Relaxed crystal structures

EuF2 (Fm-3m), relaxed in r2SCAN+rVV10:
{"group": "Fm-3m", "cell": {"a": 5.775}, "sites": [["Eu", "4a", 0, 0, 0], ["F", "8c", 0.25, 0.25, 0.25]]}

LiEuF3 (R-3c), relaxed in r2SCAN+rVV10:
{"group": "R-3c", "cell": {"a": 5.457, "c": 13.011}, "sites": [["Eu", "6a", 0, 0, 0.25], ["Li", "6b", 0, 0, 0], ["F", "18e", 0.5473, 0, 0.25]]}

NaLiEu2F6 (R-3), relaxed in r2SCAN+rVV10:
{"group": "R-3", "cell": {"a": 5.785, "c": 13.066}, "sites": [["Eu", "6c", 0, 0, 0.2428], ["Li", "3a", 0, 0, 0], ["Na", "3b", 0, 0, 0.5], ["F", "18f", 0.5976, 0.0236, 0.2499]]}

LiEuF3 (Pnma), relaxed in r2SCAN+rVV10:
{"group": "Pbnm", "cell": {"a": 5.426, "b": 5.486, "c": 7.673}, "sites": [["Eu", "4c", 0.9924, 0.0416, 0.25], ["Li", "4b", 0.5, 0, 0], ["F", "4c", 0.0583, 0.4939, 0.25], ["F", "8d", 0.7178, 0.2827, 0.0316]]}

LiEuF3 (P63/mmc), relaxed in r2SCAN+rVV10:
{"group": "P6_3/mmc", "cell": {"a": 4.032, "c": 10.317}, "sites": [["Eu", "2a", 0, 0, 0], ["Li", "2c", "1/3", "2/3", 0.25], ["F", "2b", 0, 0, 0.25], ["F", "4f", "1/3", "2/3", 0.0771]]}
